Relaxed structures: Cmcm YGe(010) on Fm-3m Au(111)

4 cells of YGe(010) on 9 of Au(111), with [102] along [10-1]; the film is strained by +2.0% and −4.2% in the plane and +0.4% along its normal. The learned potential PET-MAD placed the film on the substrate, for up to three pairs of terminations. DFT then relaxed up to 6 Å on each side of the interface, with the rest of the substrate held and the rest of the film rigid, and the same atoms of each slab alone.

The interface (45 Au, 24 Ge and 24 Y atoms), relaxed in r2SCAN+rVV10:
93
Lattice="8.722 0 0 -4.361 7.5535 0 0 0 40.32" pbc="T T F"
Au 0.001 1.676 7.245
Au 2.909 1.676 7.245
Au 5.816 1.676 7.245
Au -1.452 4.194 7.245
Au 1.455 4.194 7.245
Au 4.362 4.194 7.245
Au -2.906 6.712 7.245
Au 0.001 6.712 7.245
Au 2.909 6.712 7.245
Au 1.454 2.514 9.673
Au 4.361 2.514 9.673
Au 7.269 2.514 9.673
Au 0 5.032 9.673
Au 2.907 5.032 9.673
Au 5.815 5.032 9.673
Au -1.454 7.55 9.673
Au 1.454 7.55 9.673
Au 4.361 7.55 9.673
Au 1.454 0.839 12.044
Au 4.361 0.839 12.044
Au 7.268 0.839 12.044
Au 0 3.357 12.044
Au 2.907 3.357 12.044
Au 5.815 3.357 12.044
Au -1.454 5.875 12.044
Au 1.454 5.875 12.044
Au 4.361 5.875 12.044
Au 0.079 1.667 14.35
Au 2.907 6.72 14.341
Au 5.831 1.656 14.408
Au 1.505 4.141 14.35
Au -1.441 4.194 14.397
Au 4.432 4.188 14.393
Au -2.86 6.663 14.393
Au 0.032 6.719 14.406
Au 2.956 1.656 14.469
Au -1.312 2.482 16.688
Au 0.106 4.947 16.69
Au 2.978 5.054 16.654
Au 4.391 7.494 16.657
Au 4.474 2.554 16.87
Au -1.418 7.457 16.867
Au 5.835 0 17.015
Au 1.583 2.456 17.008
Au -2.831 5.004 17.497
Y 0.98 0.329 19.308
Y 6.356 2.206 19.323
Y 3.133 4.058 19.31
Y -0.166 6.016 19.322
Ge 0.391 3.155 20.133
Ge 2.577 6.928 20.126
Ge 3.664 1.266 20.186
Ge -2.882 5.044 20.204
Ge 5.308 0.317 21.9
Ge 2.018 2.216 21.9
Ge -1.232 4.093 21.913
Ge 4.194 5.996 21.918
Y -0.698 1.266 22.473
Y 4.753 3.156 22.481
Y 1.483 5.044 22.473
Y -1.789 6.932 22.481
Y 5.298 0.323 24.876
Y 2.028 2.211 24.876
Y -1.243 4.099 24.876
Y 4.208 5.988 24.876
Ge -0.697 1.266 25.463
Ge 4.754 3.155 25.463
Ge 1.484 5.043 25.463
Ge -1.787 6.931 25.463
Ge 0.939 0.324 27.272
Ge 6.39 2.212 27.272
Ge 3.119 4.101 27.272
Ge -0.152 5.989 27.272
Y 3.663 1.268 27.856
Y 0.393 3.156 27.856
Y -2.878 5.045 27.856
Y 2.573 6.933 27.856
Y 0.936 0.324 30.22
Y 6.388 2.213 30.22
Y 3.117 4.101 30.22
Y -0.154 5.989 30.22
Ge 3.66 1.269 30.83
Ge 0.389 3.157 30.83
Ge -2.882 5.045 30.83
Ge 2.569 6.934 30.83
Ge 5.298 0.329 32.655
Ge 2.028 2.217 32.655
Ge -1.243 4.106 32.655
Ge 4.208 5.994 32.655
Y -0.7 1.274 33.111
Y 4.751 3.163 33.111
Y 1.481 5.051 33.111
Y -1.79 6.939 33.111

The strained slab of Cmcm YGe(010) alone (24 Ge and 24 Y atoms), relaxed in r2SCAN+rVV10:
48
Lattice="8.722 0 0 -4.361 7.5535 0 0 0 26.88" pbc="T T F"
Y 0.927 0.336 6.678
Y 6.378 2.224 6.678
Y 3.107 4.112 6.678
Y -0.164 6.001 6.678
Ge 3.652 1.28 7.138
Ge 0.382 3.168 7.138
Ge -2.889 5.057 7.138
Ge 2.562 6.945 7.138
Ge 5.287 0.335 8.999
Ge 2.017 2.223 8.998
Ge -1.254 4.112 8.999
Ge 4.197 6 8.998
Y -0.709 1.278 9.572
Y 4.743 3.167 9.572
Y 1.472 5.056 9.572
Y -1.799 6.944 9.572
Y 5.288 0.333 11.951
Y 2.018 2.221 11.951
Y -1.253 4.109 11.951
Y 4.198 5.998 11.951
Ge -0.707 1.276 12.539
Ge 4.744 3.165 12.539
Ge 1.474 5.053 12.539
Ge -1.797 6.941 12.539
Ge 0.929 0.334 14.347
Ge 6.38 2.222 14.347
Ge 3.109 4.111 14.347
Ge -0.162 5.999 14.347
Y 3.653 1.278 14.932
Y 0.383 3.166 14.932
Y -2.888 5.054 14.932
Y 2.563 6.943 14.932
Y 0.926 0.334 17.295
Y 6.378 2.223 17.295
Y 3.107 4.111 17.295
Y -0.164 5.999 17.295
Ge 3.65 1.278 17.905
Ge 0.379 3.167 17.905
Ge -2.892 5.055 17.905
Ge 2.559 6.944 17.905
Ge 5.288 0.339 19.73
Ge 2.018 2.227 19.73
Ge -1.253 4.116 19.73
Ge 4.198 6.004 19.73
Y -0.71 1.284 20.186
Y 4.741 3.173 20.186
Y 1.471 5.061 20.186
Y -1.8 6.949 20.186

The interface (45 Au, 24 Ge and 24 Y atoms), relaxed in r2SCAN+rVV10:
93
Lattice="8.722 0 0 -4.361 7.5535 0 0 0 40.32" pbc="T T F"
Au 0.001 1.676 7.216
Au 2.909 1.676 7.216
Au 5.816 1.676 7.216
Au -1.452 4.194 7.216
Au 1.455 4.194 7.216
Au 4.362 4.194 7.216
Au -2.906 6.712 7.216
Au 0.001 6.712 7.216
Au 2.909 6.712 7.216
Au 1.454 2.514 9.644
Au 4.361 2.514 9.644
Au 7.269 2.514 9.644
Au 0 5.032 9.644
Au 2.907 5.032 9.644
Au 5.815 5.032 9.644
Au -1.454 7.55 9.644
Au 1.454 7.55 9.644
Au 4.361 7.55 9.644
Au 1.454 0.839 12.015
Au 4.361 0.839 12.015
Au 7.268 0.839 12.015
Au 0 3.357 12.015
Au 2.907 3.357 12.015
Au 5.815 3.357 12.015
Au -1.454 5.875 12.015
Au 1.454 5.875 12.015
Au 4.361 5.875 12.015
Au -0.004 1.683 14.307
Au 1.529 4.178 14.334
Au 0.015 6.707 14.326
Au 2.965 6.662 14.333
Au 2.944 1.656 14.395
Au 5.85 1.674 14.406
Au -1.428 4.172 14.409
Au 4.404 4.174 14.419
Au -2.867 6.697 14.395
Au -0.004 0.057 16.682
Au 1.403 2.502 16.679
Au 0.124 5.014 16.676
Au 1.541 7.465 16.67
Au -1.413 7.534 16.827
Au 4.341 2.402 16.863
Au 7.194 2.564 16.883
Au 3.061 4.952 16.856
Au -2.814 5.114 16.863
Ge -0.224 1.803 18.964
Ge 5.144 3.741 19.039
Ge 1.775 5.685 18.96
Ge -1.408 7.522 19.31
Y 5.703 0.963 19.363
Y 2.448 2.85 19.361
Y -0.892 4.644 19.366
Y 4.566 6.52 19.362
Y -0.3 1.847 21.814
Y 1.845 5.644 21.81
Y 5.132 3.747 21.867
Y -1.409 7.523 21.974
Ge 5.697 0.918 22.487
Ge 2.402 2.821 22.486
Ge -0.858 4.672 22.487
Ge 4.569 6.573 22.486
Ge 4.043 1.858 24.276
Ge 0.772 3.746 24.276
Ge -2.498 5.635 24.276
Ge 2.953 7.523 24.276
Y 1.317 0.913 24.861
Y 6.768 2.802 24.861
Y 3.497 4.69 24.861
Y 0.226 6.579 24.861
Y 4.042 1.857 27.247
Y 0.771 3.745 27.247
Y -2.5 5.634 27.247
Y 2.952 7.522 27.247
Ge 1.317 0.912 27.834
Ge 6.769 2.8 27.834
Ge 3.498 4.689 27.834
Ge 0.227 6.577 27.834
Ge -0.318 1.859 29.612
Ge 5.133 3.748 29.612
Ge 1.862 5.636 29.612
Ge -1.408 7.524 29.612
Y 5.677 0.913 30.224
Y 2.406 2.801 30.224
Y -0.864 4.69 30.224
Y 4.587 6.578 30.224
Y -0.323 1.861 32.804
Y 5.128 3.75 32.804
Y 1.857 5.638 32.804
Y -1.414 7.526 32.804
Ge 5.673 0.918 33.068
Ge 2.402 2.806 33.068
Ge -0.869 4.694 33.068
Ge 4.582 6.583 33.068

The strained slab of Cmcm YGe(010) alone (24 Ge and 24 Y atoms), relaxed in r2SCAN+rVV10:
48
Lattice="8.722 0 0 -4.361 7.5535 0 0 0 28" pbc="T T F"
Ge -0.319 1.857 6.978
Ge 5.132 3.745 6.978
Ge 1.861 5.634 6.978
Ge -1.41 7.522 6.978
Y 5.678 0.912 7.235
Y 2.407 2.8 7.233
Y -0.864 4.689 7.234
Y 4.587 6.577 7.234
Y -0.315 1.854 9.815
Y 5.136 3.742 9.815
Y 1.865 5.63 9.815
Y -1.406 7.519 9.815
Ge 5.681 0.909 10.441
Ge 2.41 2.797 10.441
Ge -0.861 4.686 10.441
Ge 4.59 6.574 10.441
Ge 4.046 1.853 12.224
Ge 0.775 3.741 12.224
Ge -2.495 5.63 12.224
Ge 2.956 7.518 12.224
Y 1.32 0.908 12.809
Y 6.771 2.797 12.809
Y 3.5 4.685 12.809
Y 0.229 6.574 12.809
Y 4.045 1.852 15.195
Y 0.774 3.74 15.195
Y -2.497 5.628 15.195
Y 2.954 7.517 15.195
Ge 1.32 0.907 15.782
Ge 6.772 2.795 15.782
Ge 3.501 4.684 15.782
Ge 0.23 6.572 15.782
Ge -0.315 1.854 17.56
Ge 5.136 3.742 17.56
Ge 1.865 5.631 17.56
Ge -1.406 7.519 17.56
Y 5.68 0.908 18.172
Y 2.409 2.796 18.172
Y -0.861 4.684 18.172
Y 4.59 6.573 18.172
Y -0.32 1.856 20.752
Y 5.131 3.744 20.752
Y 1.86 5.633 20.752
Y -1.411 7.521 20.752
Ge 5.676 0.912 21.016
Ge 2.405 2.801 21.016
Ge -0.866 4.689 21.016
Ge 4.585 6.578 21.016
